Relaxed structures from a DFT study of Zn on Si's site next to interstitial F in Si (Fd-3m)

They can include metastable forms, forms that only their symmetry keeps from distorting, and reference structures, such as a clean host or a free molecule. Many lattices were held, and may come from another functional. Learned potentials proposed many of the starting structures, and made any amorphous part.

A supercell with the defect (1 F, 215 Si and 1 Zn atoms, net moment 1 μB), relaxed in r2SCAN:
217
Lattice="16.3327 0 0 0 0 16.3327 0 -16.3327 0" pbc="T T T"
Si 0.684 -15.652 0.686
Si 11.57 -15.656 0.677
Si 6.153 -15.647 0.703
Si 3.412 -12.918 0.693
Si 8.857 -12.929 0.682
Si 14.294 -12.936 0.674
Si 0.685 -10.207 0.679
Si 6.129 -10.205 0.684
Si 11.573 -10.211 0.679
Si 3.403 -7.481 0.683
Si 8.848 -7.487 0.682
Si 14.291 -7.498 0.683
Si 0.679 -4.766 0.682
Si 6.122 -4.764 0.683
Si 11.566 -4.768 0.679
Si 3.406 -2.043 0.684
Si 8.837 -2.044 0.684
Si 14.288 -2.045 0.683
Si 4.772 -14.289 2.044
Si 10.214 -14.293 2.041
Si 15.655 -14.29 2.041
Si 2.045 -11.561 2.046
Si 7.49 -11.569 2.042
Si 12.934 -11.573 2.036
Si 15.652 -8.855 2.033
Si 4.764 -8.843 2.043
Si 10.21 -8.85 2.04
Si 2.041 -6.122 2.044
Si 7.485 -6.125 2.042
Si 12.926 -6.132 2.035
Si 4.763 -3.404 2.046
Si 10.201 -3.408 2.035
Si 15.651 -3.405 2.041
Si 2.046 -0.681 2.043
Si 12.929 -0.682 2.041
Si 7.491 -0.685 2.052
Si 3.407 -15.65 3.4
Si 14.29 -15.652 3.4
Si 8.839 -15.649 3.395
Si 0.682 -12.925 3.4
Si 6.127 -12.927 3.406
Si 11.574 -12.931 3.4
Si 3.404 -10.203 3.408
Si 8.849 -10.208 3.403
Si 14.291 -10.205 3.392
Si 0.683 -7.501 3.387
Si 6.123 -7.484 3.405
Si 11.566 -7.488 3.404
Si 3.4 -4.762 3.406
Si 8.842 -4.765 3.404
Si 14.285 -4.771 3.392
Si 0.678 -2.042 3.4
Si 6.125 -2.043 3.404
Si 11.558 -2.045 3.391
Si 15.654 -11.554 4.748
Si 15.642 -6.153 4.734
Si 12.916 -3.411 4.746
Si 10.183 -0.686 4.739
Si 2.045 -14.288 4.756
Si 7.486 -14.29 4.765
Si 12.934 -14.29 4.764
Si 4.764 -11.567 4.766
Si 10.211 -11.572 4.762
Si 12.928 -8.852 4.759
Si 2.042 -8.843 4.767
Si 7.485 -8.846 4.763
Si 4.76 -6.121 4.767
Si 10.204 -6.126 4.763
Si 2.038 -3.398 4.767
Si 7.481 -3.404 4.767
Si 4.769 -0.678 4.759
Si 15.649 -0.682 4.76
Si 6.124 -15.652 6.126
Si 11.527 -15.652 6.081
Si 0.68 -15.647 6.11
Si 3.402 -12.931 6.126
Si 8.848 -12.929 6.123
Si 14.302 -12.908 6.107
Si 0.68 -10.206 6.123
Si 6.123 -10.205 6.125
Si 11.569 -10.212 6.124
Si 3.399 -7.48 6.128
Si 8.843 -7.486 6.125
Si 14.286 -7.494 6.121
Si 0.677 -4.806 6.08
Si 6.116 -4.76 6.129
Si 11.563 -4.766 6.124
Si 3.407 -2.03 6.121
Si 8.842 -2.044 6.125
Si 14.266 -2.045 6.098
Si 15.608 -3.472 7.415
Si 12.874 -0.674 7.428
Si 4.76 -14.293 7.488
Si 10.207 -14.292 7.483
Si 15.66 -14.268 7.456
Si 2.043 -11.566 7.485
Si 7.486 -11.568 7.482
Si 12.934 -11.571 7.485
Si 10.205 -8.852 7.482
Si 4.762 -8.841 7.484
Si 15.652 -8.847 7.484
Si 2.034 -6.119 7.491
Si 7.481 -6.121 7.485
Si 12.919 -6.137 7.482
Si 4.754 -3.394 7.492
Si 10.205 -3.404 7.487
Si 2.034 -0.67 7.479
Si 7.485 -0.68 7.486
Si 14.228 -15.606 8.702
Si 0.707 -2.165 8.682
Si 8.849 -15.656 8.846
Si 6.13 -12.931 8.845
Si 11.572 -12.932 8.846
Si 3.406 -10.203 8.846
Si 8.843 -10.208 8.844
Si 14.29 -10.207 8.846
Si 0.676 -7.486 8.849
Si 6.121 -7.482 8.846
Si 11.558 -7.495 8.847
Si 8.842 -4.767 8.848
Si 11.571 -2.053 8.848
Si 3.399 -15.646 8.864
Si 0.684 -12.923 8.854
Si 3.391 -4.751 8.857
Si 14.264 -4.781 8.853
Si 6.123 -2.039 8.851
Zn 15.141 -1.12 9.792
Si 7.492 -14.29 10.206
Si 12.942 -14.312 10.187
Si 2.158 -14.163 10.226
Si 10.209 -11.568 10.204
Si 15.657 -11.562 10.207
Si 4.814 -11.524 10.201
Si 2.044 -8.844 10.207
Si 7.489 -8.839 10.207
Si 12.929 -8.847 10.207
Si 10.177 -6.154 10.208
Si 4.76 -6.12 10.21
Si 15.647 -6.125 10.207
Si 12.866 -3.467 10.235
Si 2.008 -3.381 10.214
Si 7.485 -3.402 10.209
Si 4.768 -0.673 10.214
Si 10.212 -0.687 10.204
F 0.379 -0.159 10.723
Si 14.298 -12.941 11.549
Si 11.584 -15.668 11.56
Si 6.134 -15.649 11.573
Si 8.855 -12.933 11.568
Si 3.491 -12.845 11.596
Si 0.684 -10.204 11.57
Si 6.15 -10.186 11.574
Si 11.572 -10.213 11.567
Si 3.402 -7.484 11.571
Si 8.835 -7.498 11.574
Si 14.288 -7.487 11.571
Si 0.667 -4.762 11.573
Si 6.122 -4.762 11.571
Si 11.518 -4.816 11.572
Si 14.204 -2.162 11.62
Si 3.394 -2.02 11.573
Si 8.85 -2.045 11.569
Si 0.992 -15.417 11.802
Si 4.797 -14.276 12.944
Si 10.222 -14.3 12.921
Si 7.502 -11.564 12.93
Si 12.938 -11.58 12.92
Si 2.054 -11.549 12.939
Si 4.769 -8.841 12.931
Si 10.213 -8.849 12.929
Si 15.654 -8.845 12.929
Si 2.038 -6.121 12.928
Si 7.483 -6.124 12.932
Si 12.929 -6.126 12.934
Si 4.757 -3.397 12.925
Si 10.205 -3.409 12.934
Si 7.492 -0.682 12.931
Si 12.919 -0.711 12.933
Si 15.649 -14.269 12.958
Si 15.641 -3.421 12.951
Si 2.154 -0.661 13.06
Si 8.856 -15.655 14.289
Si 14.292 -15.677 14.284
Si 0.7 -12.918 14.307
Si 6.149 -12.92 14.302
Si 11.576 -12.938 14.285
Si 3.41 -10.195 14.302
Si 8.857 -10.207 14.294
Si 14.295 -10.215 14.285
Si 0.679 -7.484 14.293
Si 6.125 -7.483 14.295
Si 11.573 -7.491 14.292
Si 3.399 -4.761 14.289
Si 8.845 -4.767 14.294
Si 14.297 -4.779 14.313
Si 0.677 -2.036 14.296
Si 6.129 -2.044 14.289
Si 11.557 -2.043 14.305
Si 3.49 -15.623 14.377
Si 12.937 -14.302 15.643
Si 10.218 -11.573 15.65
Si 12.934 -8.855 15.649
Si 2.055 -14.282 15.675
Si 7.503 -14.291 15.656
Si 4.772 -11.565 15.655
Si 15.657 -11.565 15.656
Si 2.043 -8.839 15.655
Si 7.49 -8.847 15.652
Si 4.762 -6.121 15.652
Si 10.209 -6.129 15.65
Si 15.65 -6.138 15.666
Si 2.04 -3.401 15.653
Si 7.484 -3.407 15.653
Si 12.928 -3.406 15.654
Si 4.815 -0.686 15.697
Si 10.199 -0.687 15.662
Si 15.655 -0.681 15.661

A supercell with the defect (1 F, 63 Si and 1 Zn atoms, net moment 1 μB), relaxed in r2SCAN:
65
Lattice="10.8884 0 0 0 0 10.8885 0 -10.8885 0" pbc="T T T"
Si 0.688 -10.214 0.684
Si 3.403 -7.488 0.664
Si 8.903 -7.424 0.704
Si 0.655 -4.788 0.681
Si 6.109 -4.751 0.683
Si 3.309 -2.126 0.739
Si 8.832 -2.016 0.686
Si 6.431 -10.003 0.896
Si 4.745 -8.857 2.04
Si 10.239 -8.832 2.048
Si 2.05 -6.12 2.034
Si 7.485 -6.103 2.04
Si 4.75 -3.397 2.047
Si 10.194 -3.402 2.028
Si 2.02 -0.704 2.052
Si 7.603 -0.655 2.182
Si 3.392 -10.233 3.403
Si 0.702 -7.477 3.411
Si 6.137 -7.503 3.384
Si 3.413 -4.768 3.397
Si 8.84 -4.752 3.409
Si 0.661 -2.048 3.402
Si 6.12 -2.031 3.407
Si 8.934 -10.173 3.489
Si 4.759 -6.152 4.724
Si 2.031 -3.412 4.742
Si 2.053 -8.851 4.769
Si 7.496 -8.834 4.779
Si 10.208 -6.12 4.765
Si 7.482 -3.39 4.77
Si 4.762 -0.681 4.771
Si 10.239 -0.699 4.795
Si 0.674 -10.209 6.121
Si 6.124 -10.202 6.119
Si 3.414 -7.476 6.113
Si 8.846 -7.472 6.139
Si 0.675 -4.76 6.127
Si 6.125 -4.815 6.07
Si 3.378 -2.05 6.102
Si 8.846 -2.029 6.132
Si 4.727 -3.482 7.401
Si 10.201 -8.854 7.488
Si 4.777 -8.822 7.465
Si 2.039 -6.131 7.481
Si 7.482 -6.11 7.494
Si 10.204 -3.391 7.491
Si 2.02 -0.678 7.465
Si 7.481 -0.67 7.479
Si 3.357 -10.145 8.736
Si 6.144 -2.162 8.663
Si 0.672 -7.489 8.841
Si 8.838 -10.203 8.865
Si 6.122 -7.47 8.856
Si 3.375 -4.767 8.855
Si 8.834 -4.742 8.857
Si 0.679 -2.045 8.86
Zn 4.284 -1.12 9.806
Si 2.045 -8.855 10.202
Si 7.579 -8.73 10.215
Si 4.759 -6.111 10.204
Si 10.215 -6.107 10.202
Si 1.994 -3.441 10.24
Si 7.447 -3.368 10.211
Si 10.209 -0.673 10.211
F 5.926 -0.274 10.73

A supercell with the defect (1 F, 63 Si and 1 Zn atoms, net moment 1 μB), relaxed in HSE06:
65
Lattice="10.8884 0 0 0 0 10.8885 0 -10.8885 0" pbc="T T T"
Si 0.691 -10.215 0.682
Si 3.404 -7.49 0.664
Si 8.901 -7.428 0.705
Si 0.649 -4.795 0.682
Si 6.109 -4.754 0.684
Si 8.838 -2.017 0.689
Si 3.298 -2.146 0.754
Si 6.431 -10.004 0.9
Si 4.749 -8.851 2.045
Si 10.242 -8.833 2.045
Si 2.051 -6.123 2.033
Si 7.487 -6.104 2.04
Si 10.197 -3.404 2.031
Si 4.752 -3.405 2.053
Si 2.019 -0.705 2.053
Si 7.604 -0.657 2.18
Si 3.393 -10.231 3.402
Si 0.701 -7.478 3.411
Si 6.137 -7.498 3.389
Si 3.412 -4.771 3.4
Si 8.84 -4.752 3.412
Si 0.662 -2.048 3.404
Si 6.12 -2.032 3.408
Si 8.934 -10.173 3.485
Si 4.759 -6.147 4.728
Si 2.033 -3.411 4.743
Si 2.053 -8.851 4.767
Si 7.499 -8.832 4.776
Si 10.209 -6.119 4.764
Si 7.482 -3.389 4.771
Si 4.763 -0.68 4.769
Si 10.236 -0.698 4.791
Si 0.668 -10.207 6.117
Si 6.125 -10.2 6.114
Si 3.413 -7.473 6.111
Si 8.846 -7.471 6.14
Si 0.675 -4.76 6.127
Si 6.123 -4.809 6.077
Si 3.378 -2.046 6.103
Si 8.848 -2.03 6.131
Si 4.724 -3.474 7.408
Si 10.203 -8.85 7.486
Si 4.782 -8.815 7.456
Si 2.04 -6.129 7.48
Si 7.482 -6.108 7.493
Si 10.206 -3.39 7.49
Si 2.012 -0.675 7.457
Si 7.49 -0.661 7.471
Si 3.35 -10.134 8.715
Si 6.17 -2.167 8.657
Si 0.673 -7.488 8.842
Si 8.843 -10.201 8.864
Si 6.124 -7.47 8.856
Si 3.375 -4.767 8.858
Si 8.836 -4.743 8.856
Si 0.681 -2.046 8.86
Zn 4.26 -1.123 9.807
Si 2.047 -8.855 10.198
Si 7.578 -8.734 10.214
Si 4.76 -6.112 10.204
Si 10.212 -6.111 10.2
Si 1.987 -3.448 10.244
Si 7.455 -3.373 10.217
Si 10.211 -0.673 10.21
F 5.9 -0.269 10.747

A supercell with the defect (1 F, 63 Si and 1 Zn atoms, net moment 1 μB), relaxed in PBEsol:
65
Lattice="10.8884 0 0 0 0 10.8885 0 -10.8885 0" pbc="T T T"
Si 0.686 -10.211 0.683
Si 3.401 -7.483 0.662
Si 8.891 -7.43 0.701
Si 0.651 -4.793 0.679
Si 6.109 -4.745 0.678
Si 3.303 -2.112 0.731
Si 8.83 -2.013 0.687
Si 6.432 -10.012 0.904
Si 4.735 -8.866 2.034
Si 10.237 -8.827 2.045
Si 2.053 -6.114 2.035
Si 7.481 -6.101 2.038
Si 4.751 -3.385 2.037
Si 10.193 -3.404 2.023
Si 2.014 -0.7 2.055
Si 7.62 -0.652 2.2
Si 3.387 -10.233 3.409
Si 0.702 -7.474 3.408
Si 6.137 -7.515 3.371
Si 3.419 -4.759 3.391
Si 8.839 -4.752 3.408
Si 0.661 -2.053 3.399
Si 6.121 -2.028 3.405
Si 8.95 -10.165 3.503
Si 4.76 -6.158 4.711
Si 2.036 -3.411 4.741
Si 2.049 -8.849 4.772
Si 7.496 -8.831 4.78
Si 10.209 -6.119 4.764
Si 7.481 -3.389 4.77
Si 4.763 -0.682 4.774
Si 10.249 -0.706 4.803
Si 0.681 -10.212 6.128
Si 6.125 -10.202 6.119
Si 3.412 -7.47 6.109
Si 8.846 -7.47 6.14
Si 0.677 -4.758 6.124
Si 6.127 -4.824 6.06
Si 3.38 -2.051 6.106
Si 8.844 -2.028 6.134
Si 4.732 -3.49 7.395
Si 10.199 -8.857 7.487
Si 4.777 -8.816 7.459
Si 2.041 -6.127 7.482
Si 7.484 -6.105 7.495
Si 10.206 -3.388 7.49
Si 2.033 -0.678 7.479
Si 7.482 -0.669 7.479
Si 3.364 -10.13 8.749
Si 6.135 -2.153 8.663
Si 0.667 -7.486 8.836
Si 8.836 -10.204 8.864
Si 6.118 -7.465 8.851
Si 3.375 -4.761 8.856
Si 8.834 -4.734 8.858
Si 0.681 -2.044 8.861
Zn 4.277 -1.13 9.782
Si 2.039 -8.845 10.205
Si 7.564 -8.738 10.207
Si 4.759 -6.107 10.203
Si 10.207 -6.111 10.199
Si 1.99 -3.44 10.243
Si 7.446 -3.36 10.209
Si 10.209 -0.672 10.211
F 5.943 -0.356 10.785

A supercell with the defect (1 F, 63 Si and 1 Zn atoms, net moment 1 μB), relaxed in RPBE:
65
Lattice="10.8884 0 0 0 0 10.8885 0 -10.8885 0" pbc="T T T"
Si 0.687 -10.213 0.684
Si 3.403 -7.485 0.665
Si 8.901 -7.424 0.706
Si 0.649 -4.794 0.682
Si 6.11 -4.748 0.681
Si 3.298 -2.126 0.747
Si 8.832 -2.015 0.688
Si 6.433 -9.999 0.906
Si 4.741 -8.856 2.042
Si 10.24 -8.829 2.047
Si 2.051 -6.118 2.035
Si 7.484 -6.1 2.041
Si 4.753 -3.394 2.045
Si 10.194 -3.403 2.027
Si 2.016 -0.699 2.056
Si 7.61 -0.654 2.192
Si 3.392 -10.231 3.407
Si 0.704 -7.476 3.412
Si 6.139 -7.506 3.38
Si 3.416 -4.765 3.395
Si 8.84 -4.75 3.411
Si 0.663 -2.051 3.401
Si 6.121 -2.03 3.408
Si 8.942 -10.168 3.495
Si 4.76 -6.155 4.718
Si 2.035 -3.412 4.742
Si 2.053 -8.851 4.773
Si 7.498 -8.831 4.78
Si 10.209 -6.119 4.765
Si 7.481 -3.389 4.773
Si 4.763 -0.681 4.773
Si 10.242 -0.703 4.797
Si 0.674 -10.209 6.122
Si 6.126 -10.202 6.117
Si 3.414 -7.472 6.113
Si 8.847 -7.47 6.141
Si 0.677 -4.759 6.126
Si 6.126 -4.821 6.065
Si 3.38 -2.05 6.105
Si 8.847 -2.028 6.134
Si 4.731 -3.488 7.397
Si 10.201 -8.855 7.489
Si 4.783 -8.817 7.462
Si 2.042 -6.128 7.482
Si 7.484 -6.107 7.494
Si 10.206 -3.39 7.491
Si 2.02 -0.679 7.468
Si 7.486 -0.666 7.476
Si 3.35 -10.127 8.731
Si 6.154 -2.164 8.655
Si 0.673 -7.488 8.839
Si 8.839 -10.201 8.866
Si 6.123 -7.466 8.856
Si 3.375 -4.763 8.857
Si 8.835 -4.739 8.857
Si 0.68 -2.046 8.863
Zn 4.243 -1.163 9.757
Si 2.042 -8.85 10.206
Si 7.576 -8.729 10.213
Si 4.759 -6.109 10.204
Si 10.212 -6.11 10.197
Si 1.988 -3.444 10.247
Si 7.451 -3.367 10.21
Si 10.208 -0.673 10.212
F 5.919 -0.303 10.748
